Relaxed structures from a DFT study of these cases:
- the reaction Ru(EtCp)2 → Ru(EtCp)* + EtCp* (Ru(EtCp)2 = bis(ethylcyclopentadienyl)ruthenium) on bare Ru(0001)
- the reaction Ru(EtCp)2 → C14H17Ru* + H* (by C-H scission; Ru(EtCp)2 = bis(ethylcyclopentadienyl)ruthenium) on bare Ru(0001)
- bis(ethylcyclopentadienyl)ruthenium adsorbed on bare Ru(0001)

They can include metastable forms and reference structures, such as a clean host or a free molecule. Learned potentials proposed many of the starting structures, and made any amorphous part.

A slab (C14H18Ru65), relaxed in r2SCAN+rVV10 with the first 32 atoms held:
97
Lattice="10.788 0 0 -5.394 9.3427 0 0 0 27.5" pbc="T T F"
Ru 0 1.557 6
Ru 2.697 1.557 6
Ru 5.394 1.557 6
Ru 8.091 1.557 6
Ru -1.348 3.893 6
Ru 1.348 3.893 6
Ru 4.045 3.893 6
Ru 6.743 3.893 6
Ru -2.697 6.228 6
Ru 0 6.228 6
Ru 2.697 6.228 6
Ru 5.394 6.228 6
Ru -4.045 8.564 6
Ru -1.348 8.564 6
Ru 1.348 8.564 6
Ru 4.045 8.564 6
Ru 1.348 0.779 8.126
Ru 4.045 0.779 8.126
Ru 6.743 0.779 8.126
Ru 9.44 0.779 8.126
Ru 0 3.114 8.126
Ru 2.697 3.114 8.126
Ru 5.394 3.114 8.126
Ru 8.091 3.114 8.126
Ru -1.348 5.45 8.126
Ru 1.348 5.45 8.126
Ru 4.045 5.45 8.126
Ru 6.743 5.45 8.126
Ru -2.697 7.786 8.126
Ru 0 7.786 8.126
Ru 2.697 7.786 8.126
Ru 5.394 7.786 8.126
Ru 2.699 1.554 10.249
Ru 1.347 3.9 10.245
Ru -0.002 6.227 10.247
Ru 2.692 6.227 10.25
Ru -1.353 8.568 10.248
Ru -0.001 1.559 10.255
Ru 5.387 1.558 10.25
Ru 8.092 1.557 10.253
Ru -1.358 3.894 10.26
Ru 4.05 3.898 10.254
Ru 6.739 3.887 10.259
Ru -2.696 6.232 10.259
Ru 5.385 6.232 10.26
Ru -4.051 8.561 10.261
Ru 1.346 8.565 10.251
Ru 4.044 8.568 10.251
Ru 1.342 0.76 12.331
Ru 4.087 0.762 12.293
Ru 6.736 0.777 12.305
Ru 9.406 0.758 12.297
Ru -0.02 3.132 12.322
Ru 2.706 3.121 12.333
Ru 5.399 3.114 12.304
Ru 8.061 3.115 12.298
Ru -1.366 5.475 12.298
Ru 1.349 5.499 12.29
Ru 4.048 5.459 12.303
Ru 6.74 5.454 12.306
Ru -2.689 7.764 12.298
Ru -0.009 7.784 12.305
Ru 2.693 7.791 12.304
Ru 5.378 7.764 12.299
C 1.523 2.446 14.219
H 2.537 2.983 14.249
H 2.206 0.328 14.737
C 1.404 1.055 14.712
C 0.293 3.134 14.675
H 0.149 4.207 14.682
H 8.167 2.15 15.038
H 2.261 5.406 15.243
H -2.093 4.55 15.34
C 0.135 0.929 15.378
C -0.545 2.181 15.367
H 10.533 0.009 15.79
C 8.855 2.446 15.848
H 2.328 7.033 15.902
C 2.548 5.987 16.125
C -2.197 3.899 16.215
H 3.631 5.892 16.235
Ru 1.359 2.404 16.437
H 7.571 4.022 16.582
H 8.638 1.78 16.688
H 3.993 3.571 16.815
H -1.504 4.244 16.986
H 0.73 5.714 17.254
C 3.127 3.256 17.379
C 1.801 5.519 17.368
C 1.989 4.07 17.692
H 3.575 1.102 17.8
C 2.903 1.941 17.893
H 2.126 6.11 18.234
C 1.065 3.241 18.409
C 1.626 1.93 18.532
H 0.106 3.559 18.792
H 1.166 1.084 19.018

A slab (C14H18Ru65), relaxed in r2SCAN+rVV10 with the first 32 atoms held:
97
Lattice="10.788 0 0 -5.394 9.3427 0 0 0 27.5" pbc="T T F"
Ru 0 1.557 6
Ru 2.697 1.557 6
Ru 5.394 1.557 6
Ru 8.091 1.557 6
Ru -1.348 3.893 6
Ru 1.348 3.893 6
Ru 4.045 3.893 6
Ru 6.743 3.893 6
Ru -2.697 6.228 6
Ru 0 6.228 6
Ru 2.697 6.228 6
Ru 5.394 6.228 6
Ru -4.045 8.564 6
Ru -1.348 8.564 6
Ru 1.348 8.564 6
Ru 4.045 8.564 6
Ru 1.348 0.779 8.126
Ru 4.045 0.779 8.126
Ru 6.743 0.779 8.126
Ru 9.44 0.779 8.126
Ru 0 3.114 8.126
Ru 2.697 3.114 8.126
Ru 5.394 3.114 8.126
Ru 8.091 3.114 8.126
Ru -1.348 5.45 8.126
Ru 1.348 5.45 8.126
Ru 4.045 5.45 8.126
Ru 6.743 5.45 8.126
Ru -2.697 7.786 8.126
Ru 0 7.786 8.126
Ru 2.697 7.786 8.126
Ru 5.394 7.786 8.126
Ru 2.696 1.565 10.246
Ru 1.347 3.891 10.246
Ru -0.004 6.232 10.247
Ru -1.347 8.561 10.25
Ru -0.009 1.559 10.259
Ru 5.398 1.561 10.259
Ru 8.087 1.552 10.261
Ru -1.348 3.896 10.259
Ru 4.041 3.892 10.25
Ru 6.734 3.895 10.26
Ru -2.702 6.225 10.259
Ru 2.694 6.23 10.251
Ru 5.392 6.233 10.251
Ru -4.047 8.567 10.25
Ru 1.342 8.565 10.251
Ru 4.047 8.563 10.255
Ru 1.331 0.8 12.319
Ru 4.059 0.787 12.33
Ru 6.744 0.777 12.305
Ru 9.409 0.783 12.303
Ru -0.019 3.141 12.296
Ru 5.394 3.124 12.304
Ru 8.089 3.121 12.306
Ru 2.7 3.164 12.29
Ru -1.34 5.429 12.298
Ru 1.34 5.449 12.306
Ru 6.727 5.425 12.298
Ru 4.041 5.455 12.304
Ru -2.707 7.767 12.325
Ru 0.04 7.771 12.294
Ru 2.687 7.781 12.305
Ru 5.363 7.764 12.298
C 2.815 0.099 14.245
H 3.827 0.609 14.285
C 1.576 0.796 14.658
H 1.449 1.871 14.705
H -1.959 7.297 14.729
C -2.748 8.038 14.677
H 9.505 0.426 14.764
H 3.598 2.929 15.322
C -4.062 7.907 15.256
C -4.714 9.177 15.263
H 6.301 6.978 15.606
C 10.068 0.145 15.678
H 3.856 7.49 15.667
H 3.785 4.532 16.017
C 3.906 3.467 16.224
H 10.066 1.044 16.302
H 4.971 3.274 16.368
C 3.954 8.335 16.355
Ru -2.874 9.316 16.45
H 2.948 8.634 16.651
H 5.186 0.967 17.05
H 4.491 7.998 17.246
H 2.03 3.319 17.281
C 3.08 3.049 17.434
C 4.257 0.705 17.536
C 3.151 1.59 17.762
H -0.861 7.869 17.982
C -1.485 8.749 18.022
H 3.412 3.613 18.315
C 2.121 0.819 18.396
C -2.807 8.819 18.556
H 1.155 1.198 18.697
H -3.357 8.003 19

A slab (C14H18Ru65), relaxed in r2SCAN+rVV10 with the first 32 atoms held:
97
Lattice="10.788 0 0 -5.394 9.3427 0 0 0 27.5" pbc="T T F"
Ru 0 1.557 6
Ru 2.697 1.557 6
Ru 5.394 1.557 6
Ru 8.091 1.557 6
Ru -1.348 3.893 6
Ru 1.348 3.893 6
Ru 4.045 3.893 6
Ru 6.743 3.893 6
Ru -2.697 6.228 6
Ru 0 6.228 6
Ru 2.697 6.228 6
Ru 5.394 6.228 6
Ru -4.045 8.564 6
Ru -1.348 8.564 6
Ru 1.348 8.564 6
Ru 4.045 8.564 6
Ru 1.348 0.779 8.126
Ru 4.045 0.779 8.126
Ru 6.743 0.779 8.126
Ru 9.44 0.779 8.126
Ru 0 3.114 8.126
Ru 2.697 3.114 8.126
Ru 5.394 3.114 8.126
Ru 8.091 3.114 8.126
Ru -1.348 5.45 8.126
Ru 1.348 5.45 8.126
Ru 4.045 5.45 8.126
Ru 6.743 5.45 8.126
Ru -2.697 7.786 8.126
Ru 0 7.786 8.126
Ru 2.697 7.786 8.126
Ru 5.394 7.786 8.126
Ru -0.002 1.563 10.245
Ru 2.694 1.559 10.238
Ru 5.393 1.561 10.242
Ru 1.357 3.892 10.226
Ru 4.03 3.895 10.224
Ru -0.004 6.234 10.248
Ru 5.399 6.231 10.249
Ru -4.048 8.561 10.248
Ru -1.349 8.558 10.246
Ru 8.09 1.566 10.262
Ru -1.349 3.887 10.26
Ru 6.74 3.889 10.256
Ru -2.701 6.23 10.257
Ru 2.694 6.236 10.253
Ru 1.346 8.558 10.255
Ru 4.042 8.556 10.253
Ru 1.392 0.769 12.28
Ru 4.004 0.76 12.281
Ru 6.748 0.764 12.303
Ru 9.424 0.763 12.304
Ru 2.693 3.076 12.333
Ru -1.362 5.488 12.299
Ru 1.35 5.496 12.307
Ru 4.051 5.504 12.312
Ru 6.748 5.49 12.292
Ru 2.69 7.736 12.294
Ru 5.399 7.746 12.295
Ru -2.705 7.793 12.302
Ru -0.005 7.766 12.292
Ru -0.033 3.088 12.385
Ru 5.405 3.076 12.359
Ru 8.083 3.118 12.364
H 1.327 3.889 13.308
H 4.045 3.921 13.305
H 10.256 0.388 14.287
C -0.663 2.675 14.279
C 5.969 2.667 14.263
H 5.769 0.414 14.474
H -1.214 5.461 14.473
C 9.999 1.325 14.804
C 6.028 1.376 14.919
H 6.334 4.698 15.145
Ru 8.038 2.325 15.169
H 1.219 5.257 15.167
C 6.294 3.626 15.291
C -0.955 3.549 15.4
C -0.924 5.038 15.456
H 0.429 6.686 15.831
C 0.439 5.594 15.855
H -1.696 5.399 16.144
C 9.694 1.361 16.192
C 6.34 1.555 16.294
C 6.467 2.961 16.543
C -1.166 2.736 16.56
H 9.582 0.506 16.843
H 0.714 5.266 16.861
H 6.423 0.769 17.03
H -1.362 3.119 17.552
H 7.381 4.422 17.789
C 6.628 3.633 17.871
H 5.686 4.149 18.089
H 7.864 2.115 18.822
C 6.957 2.689 19.02
H 6.147 1.976 19.183
H 7.103 3.243 19.947

A slab (C14H18Ru65), relaxed in r2SCAN+rVV10 with the first 32 atoms held:
97
Lattice="10.788 0 0 -5.394 9.3427 0 0 0 27.5" pbc="T T F"
Ru 0 1.557 6
Ru 2.697 1.557 6
Ru 5.394 1.557 6
Ru 8.091 1.557 6
Ru -1.348 3.893 6
Ru 1.348 3.893 6
Ru 4.045 3.893 6
Ru 6.743 3.893 6
Ru -2.697 6.228 6
Ru 0 6.228 6
Ru 2.697 6.228 6
Ru 5.394 6.228 6
Ru -4.045 8.564 6
Ru -1.348 8.564 6
Ru 1.348 8.564 6
Ru 4.045 8.564 6
Ru 1.348 0.779 8.126
Ru 4.045 0.779 8.126
Ru 6.743 0.779 8.126
Ru 9.44 0.779 8.126
Ru 0 3.114 8.126
Ru 2.697 3.114 8.126
Ru 5.394 3.114 8.126
Ru 8.091 3.114 8.126
Ru -1.348 5.45 8.126
Ru 1.348 5.45 8.126
Ru 4.045 5.45 8.126
Ru 6.743 5.45 8.126
Ru -2.697 7.786 8.126
Ru 0 7.786 8.126
Ru 2.697 7.786 8.126
Ru 5.394 7.786 8.126
Ru 8.091 1.56 10.247
Ru -1.356 3.89 10.243
Ru 0 6.237 10.246
Ru 1.345 8.563 10.248
Ru 0.001 1.552 10.259
Ru 2.695 1.563 10.255
Ru 5.392 1.558 10.252
Ru 1.347 3.893 10.253
Ru 4.04 3.893 10.252
Ru 6.745 3.893 10.251
Ru -2.707 6.235 10.253
Ru 2.701 6.23 10.258
Ru 5.394 6.224 10.26
Ru -4.041 8.567 10.261
Ru -1.348 8.561 10.251
Ru 4.04 8.568 10.259
Ru 1.357 0.759 12.304
Ru 4.046 0.778 12.307
Ru 6.744 0.778 12.305
Ru 9.426 0.755 12.297
Ru -0.011 3.094 12.321
Ru 2.728 3.101 12.298
Ru 5.391 3.116 12.307
Ru 8.042 3.1 12.29
Ru 6.73 5.447 12.305
Ru -1.359 5.461 12.328
Ru 1.364 5.459 12.321
Ru 4.071 5.454 12.299
Ru -2.701 7.797 12.306
Ru -0.009 7.836 12.293
Ru 2.708 7.808 12.298
Ru 5.387 7.789 12.307
C -0.191 4.759 14.187
H -1.16 5.38 14.223
H -1.053 2.703 14.692
C -0.19 3.358 14.674
C 1.081 5.343 14.68
H 1.325 6.398 14.692
H 1.521 1.095 14.947
C 1.053 3.102 15.362
C 1.814 4.305 15.355
H -3.184 5.899 15.57
H -2.211 7.346 15.699
C 1.479 1.751 15.837
H 3.62 2.057 15.84
H 2.807 4.425 15.76
C -2.746 6.595 16.294
Ru -0.097 4.704 16.393
H 6.246 7.791 16.399
H 0.7 1.326 16.476
C 2.833 1.732 16.526
H 3.078 0.72 16.852
C -3.869 7.27 17.083
C -1.772 5.865 17.163
H 2.844 2.385 17.403
H 8.1 3.833 17.362
H -0.164 7.379 17.525
C -1.88 4.506 17.61
H 6.337 6.533 17.641
C -0.546 6.382 17.696
H -3.471 7.995 17.797
C -0.735 4.191 18.404
C 0.094 5.356 18.456
H -0.535 3.246 18.884
H 1.032 5.446 18.982

A slab (C14H18Ru65), relaxed in r2SCAN+rVV10 with the first 32 atoms held:
97
Lattice="10.788 0 0 -5.394 9.3427 0 0 0 27.5" pbc="T T F"
Ru 0 1.557 6
Ru 2.697 1.557 6
Ru 5.394 1.557 6
Ru 8.091 1.557 6
Ru -1.348 3.893 6
Ru 1.348 3.893 6
Ru 4.045 3.893 6
Ru 6.743 3.893 6
Ru -2.697 6.228 6
Ru 0 6.228 6
Ru 2.697 6.228 6
Ru 5.394 6.228 6
Ru -4.045 8.564 6
Ru -1.348 8.564 6
Ru 1.348 8.564 6
Ru 4.045 8.564 6
Ru 1.348 0.779 8.126
Ru 4.045 0.779 8.126
Ru 6.743 0.779 8.126
Ru 9.44 0.779 8.126
Ru 0 3.114 8.126
Ru 2.697 3.114 8.126
Ru 5.394 3.114 8.126
Ru 8.091 3.114 8.126
Ru -1.348 5.45 8.126
Ru 1.348 5.45 8.126
Ru 4.045 5.45 8.126
Ru 6.743 5.45 8.126
Ru -2.697 7.786 8.126
Ru 0 7.786 8.126
Ru 2.697 7.786 8.126
Ru 5.394 7.786 8.126
Ru 8.089 1.548 10.225
Ru -0.005 1.568 10.249
Ru 2.697 1.563 10.244
Ru 5.402 1.556 10.233
Ru 4.042 3.889 10.246
Ru 6.726 3.906 10.223
Ru -1.363 3.902 10.254
Ru 1.346 3.885 10.25
Ru -2.692 6.223 10.262
Ru -0.015 6.216 10.253
Ru 2.692 6.245 10.25
Ru 5.39 6.231 10.254
Ru -4.044 8.565 10.261
Ru -1.348 8.563 10.268
Ru 1.355 8.558 10.254
Ru 4.047 8.557 10.269
Ru 1.355 0.777 12.303
Ru 4.06 0.783 12.307
Ru 6.749 0.752 12.289
Ru 9.423 0.761 12.296
Ru 2.689 3.101 12.287
Ru 5.433 3.08 12.323
Ru 8.033 3.067 12.293
Ru 1.357 5.469 12.289
Ru 4.024 5.455 12.317
Ru -2.658 7.783 12.322
Ru -0.003 7.771 12.291
Ru 2.696 7.803 12.298
Ru 5.378 7.823 12.306
Ru 0.066 3.104 12.401
Ru -1.356 5.498 12.357
Ru 6.74 5.513 12.398
H 2.715 0.037 13.368
C 5.369 4.809 14.125
H 4.325 5.232 14.257
H 1.665 5.374 14.262
C 0.262 2.99 14.437
C 5.606 3.392 14.445
Ru -1.779 3.615 14.411
H 5.67 7.64 14.491
C 6.469 5.625 14.619
H 10.126 0.947 14.805
H 4.787 2.801 14.854
H -2.53 7.671 14.958
C -0.527 1.974 15.127
C 6.882 3.363 15.2
C 1.111 5.38 15.231
H 0.503 6.287 15.249
C 6.212 6.99 15.213
C 0.28 4.15 15.334
C 7.36 4.705 15.363
C -3.33 7.709 15.705
H 7.012 2.587 15.943
H -3.539 8.76 15.915
H 5.503 6.876 16.048
H 2.827 6.326 16.147
H 2.844 4.554 16.247
C -1.057 2.544 16.317
H 7.819 5.065 16.276
C 2.206 5.439 16.296
C -0.539 3.856 16.446
H -2.946 7.25 16.619
H 9.069 2.054 17.016
H -0.766 4.544 17.249
H 1.772 5.488 17.297

A slab (C14H18Ru65), relaxed in r2SCAN+rVV10 with the first 32 atoms held:
97
Lattice="10.788 0 0 -5.394 9.3427 0 0 0 27.5" pbc="T T F"
Ru 0 1.557 6
Ru 2.697 1.557 6
Ru 5.394 1.557 6
Ru 8.091 1.557 6
Ru -1.348 3.893 6
Ru 1.349 3.893 6
Ru 4.046 3.893 6
Ru 6.743 3.893 6
Ru -2.697 6.229 6
Ru 0 6.229 6
Ru 2.697 6.229 6
Ru 5.394 6.229 6
Ru -4.045 8.564 6
Ru -1.348 8.564 6
Ru 1.349 8.564 6
Ru 4.046 8.564 6
Ru 1.349 0.779 8.126
Ru 4.045 0.779 8.126
Ru 6.743 0.779 8.126
Ru 9.44 0.779 8.126
Ru 0 3.114 8.126
Ru 2.697 3.114 8.126
Ru 5.394 3.114 8.126
Ru 8.091 3.114 8.126
Ru -1.348 5.45 8.126
Ru 1.349 5.45 8.126
Ru 4.046 5.45 8.126
Ru 6.743 5.45 8.126
Ru -2.697 7.786 8.126
Ru 0 7.786 8.126
Ru 2.697 7.786 8.126
Ru 5.394 7.786 8.126
Ru 0.004 1.555 10.249
Ru 5.381 1.561 10.241
Ru 8.094 1.568 10.238
Ru -1.355 3.889 10.243
Ru 6.749 3.894 10.242
Ru -2.701 6.229 10.25
Ru 0.006 6.237 10.239
Ru 5.392 6.236 10.246
Ru 1.349 8.566 10.249
Ru 2.695 1.546 10.259
Ru 1.342 3.895 10.254
Ru 4.05 3.898 10.258
Ru 2.695 6.227 10.252
Ru -4.049 8.558 10.26
Ru -1.349 8.558 10.253
Ru 4.037 8.565 10.265
Ru 1.375 0.77 12.302
Ru 4.01 0.776 12.298
Ru 6.719 0.791 12.308
Ru 9.445 0.775 12.346
Ru 0.015 3.131 12.297
Ru 2.699 3.109 12.295
Ru 5.372 3.14 12.293
Ru 8.09 3.149 12.314
Ru -1.222 5.378 12.32
Ru 1.332 5.421 12.294
Ru 4.056 5.422 12.298
Ru -0.008 7.773 12.302
Ru 5.406 7.776 12.303
Ru 6.624 5.376 12.361
Ru 2.692 7.757 12.413
Ru -2.695 7.902 12.36
Ru -2.666 6.128 14.117
C 6.845 0.417 14.415
C 8.079 1.177 14.39
C 9.207 0.276 14.452
C 3.27 8.241 14.524
C 1.841 8.344 14.464
H 8.132 2.224 14.676
H 5.946 0.792 14.891
H -0.406 3.226 14.934
H 1.187 7.575 14.863
H 10.128 0.55 14.957
H 5.023 7.112 14.99
H 0.618 5.498 15.081
H 3.533 6.198 15.104
C 3.979 7.177 15.318
H 1.122 3.211 15.81
C 0.093 3.571 15.851
C 0.056 5.089 15.932
C -1.325 5.672 15.943
C -1.665 7.06 15.947
H -0.97 7.883 15.865
H 8.143 3.876 16.102
C -2.551 4.949 16.068
C 7.16 5.873 16.145
C -3.079 7.186 16.07
H -3.63 8.114 16.092
H 6.118 5.611 16.238
H -0.404 3.106 16.706
H 0.579 5.424 16.837
C 3.908 7.476 16.819
H 4.377 8.435 17.051
H 2.869 7.525 17.152
H 4.414 6.705 17.403

A slab (C14H18Ru65), relaxed in r2SCAN+rVV10 with the first 32 atoms held:
97
Lattice="10.788 0 0 -5.394 9.3427 0 0 0 27.5" pbc="T T F"
Ru 0 1.557 6
Ru 2.697 1.557 6
Ru 5.394 1.557 6
Ru 8.091 1.557 6
Ru -1.348 3.893 6
Ru 1.348 3.893 6
Ru 4.045 3.893 6
Ru 6.743 3.893 6
Ru -2.697 6.228 6
Ru 0 6.228 6
Ru 2.697 6.228 6
Ru 5.394 6.228 6
Ru -4.045 8.564 6
Ru -1.348 8.564 6
Ru 1.348 8.564 6
Ru 4.045 8.564 6
Ru 1.348 0.779 8.126
Ru 4.045 0.779 8.126
Ru 6.743 0.779 8.126
Ru 9.44 0.779 8.126
Ru 0 3.114 8.126
Ru 2.697 3.114 8.126
Ru 5.394 3.114 8.126
Ru 8.091 3.114 8.126
Ru -1.348 5.45 8.126
Ru 1.348 5.45 8.126
Ru 4.045 5.45 8.126
Ru 6.743 5.45 8.126
Ru -2.697 7.786 8.126
Ru 0 7.786 8.126
Ru 2.697 7.786 8.126
Ru 5.394 7.786 8.126
Ru 5.385 1.564 10.242
Ru -1.353 3.891 10.247
Ru 6.751 3.891 10.246
Ru 0.001 6.236 10.239
Ru 2.697 6.227 10.248
Ru 5.394 6.241 10.245
Ru -1.347 8.562 10.247
Ru 1.343 8.563 10.235
Ru 0.004 1.562 10.252
Ru 2.698 1.552 10.257
Ru 8.091 1.557 10.255
Ru 1.343 3.9 10.254
Ru 4.053 3.901 10.259
Ru -2.699 6.23 10.252
Ru -4.049 8.563 10.254
Ru 4.04 8.567 10.262
Ru 1.385 0.783 12.297
Ru 4.017 0.777 12.297
Ru 6.733 0.79 12.32
Ru 0.023 3.143 12.297
Ru 2.7 3.115 12.295
Ru 5.38 3.136 12.296
Ru 8.092 3.142 12.308
Ru -1.223 5.392 12.337
Ru 1.33 5.431 12.292
Ru 4.059 5.428 12.298
Ru -0.015 7.777 12.304
Ru 5.412 7.783 12.301
Ru -2.688 7.914 12.35
Ru 9.469 0.796 12.392
Ru 6.618 5.38 12.354
Ru 2.706 7.772 12.363
Ru -2.721 6.158 14.114
C 7.193 0.776 14.423
C 1.768 8.664 14.402
C 8.614 1.153 14.466
C 3.112 8.126 14.475
C 4.011 9.305 14.478
H 0.897 8.098 14.726
H 8.956 2.107 14.847
H 6.431 1.352 14.938
H 5.013 9.262 14.889
H -0.159 3.546 15.048
H 4.436 6.528 14.967
H 2.743 6.103 15.067
H 0.53 5.927 15.241
C 3.455 6.903 15.29
H -1.321 8.092 15.929
H 1.294 3.716 16.021
C 0.227 3.944 15.994
C -1.445 5.857 16.012
C -3.352 7.175 16.033
C -1.929 7.2 15.983
H -3.998 8.039 16.025
H 8.216 3.927 16.101
C -2.59 5.006 16.076
C -0.006 5.444 16.067
H 6.011 5.446 16.134
C 7.024 5.811 16.088
H -0.258 3.418 16.821
C 3.47 7.192 16.793
H 0.43 5.84 16.993
H 4.216 7.949 17.045
H 2.497 7.562 17.126
H 3.701 6.289 17.363

A slab (C14H18Ru65), relaxed in r2SCAN+rVV10 with the first 32 atoms held:
97
Lattice="10.788 0 0 -5.394 9.3427 0 0 0 27.5" pbc="T T F"
Ru 0 1.557 6
Ru 2.697 1.557 6
Ru 5.394 1.557 6
Ru 8.091 1.557 6
Ru -1.348 3.893 6
Ru 1.348 3.893 6
Ru 4.045 3.893 6
Ru 6.743 3.893 6
Ru -2.697 6.228 6
Ru 0 6.228 6
Ru 2.697 6.228 6
Ru 5.394 6.228 6
Ru -4.045 8.564 6
Ru -1.348 8.564 6
Ru 1.348 8.564 6
Ru 4.045 8.564 6
Ru 1.348 0.779 8.126
Ru 4.045 0.779 8.126
Ru 6.743 0.779 8.126
Ru 9.44 0.779 8.126
Ru 0 3.114 8.126
Ru 2.697 3.114 8.126
Ru 5.394 3.114 8.126
Ru 8.091 3.114 8.126
Ru -1.348 5.45 8.126
Ru 1.348 5.45 8.126
Ru 4.045 5.45 8.126
Ru 6.743 5.45 8.126
Ru -2.697 7.786 8.126
Ru 0 7.786 8.126
Ru 2.697 7.786 8.126
Ru 5.394 7.786 8.126
Ru 2.698 1.559 10.235
Ru 5.396 1.555 10.243
Ru 8.087 1.556 10.241
Ru 1.352 3.893 10.247
Ru 4.038 3.892 10.237
Ru 6.732 3.903 10.216
Ru 5.388 6.233 10.245
Ru -0.001 1.558 10.25
Ru -1.356 3.9 10.271
Ru -2.691 6.226 10.264
Ru -0.008 6.219 10.261
Ru 2.687 6.24 10.251
Ru -4.048 8.566 10.252
Ru -1.347 8.564 10.264
Ru 1.354 8.56 10.266
Ru 4.048 8.564 10.274
Ru 1.372 0.772 12.279
Ru 4.033 0.781 12.292
Ru 6.746 0.752 12.297
Ru 9.427 0.786 12.317
Ru -0.015 3.12 12.324
Ru 2.69 3.087 12.274
Ru 5.424 3.084 12.315
Ru 8.082 3.095 12.33
Ru 4.011 5.449 12.321
Ru 1.359 5.466 12.298
Ru -2.677 7.812 12.307
Ru -0.003 7.778 12.301
Ru 2.691 7.791 12.306
Ru 5.386 7.831 12.307
Ru -1.35 5.447 12.362
Ru 6.745 5.509 12.362
C 5.376 4.777 14.092
H 4.337 5.21 14.251
H 1.267 2.636 14.384
C 5.61 3.363 14.426
Ru -1.687 3.5 14.53
H 1.525 5.365 14.535
C 6.508 5.588 14.541
H 5.568 7.539 14.509
H -2.655 7.895 14.588
H 4.795 2.774 14.843
C 0.408 2.886 15.006
C 6.89 3.328 15.171
H -0.423 6.814 15.218
C 6.25 6.944 15.158
H 10.192 0.891 15.282
C 7.39 4.663 15.302
C -3.298 7.756 15.475
C -0.523 1.935 15.552
C 1.107 5.34 15.562
C 0.235 4.14 15.698
H 1.135 7.493 15.695
H -3.555 8.754 15.836
H 6.985 2.569 15.934
C 0.442 6.668 15.872
H 5.672 6.799 16.085
H 7.79 5.047 16.231
H 1.99 5.196 16.202
H -2.676 7.263 16.226
C -1.272 2.611 16.553
C -0.791 3.945 16.646
H 0.107 6.72 16.912
H 8.731 2.178 17.154
H -1.172 4.704 17.313
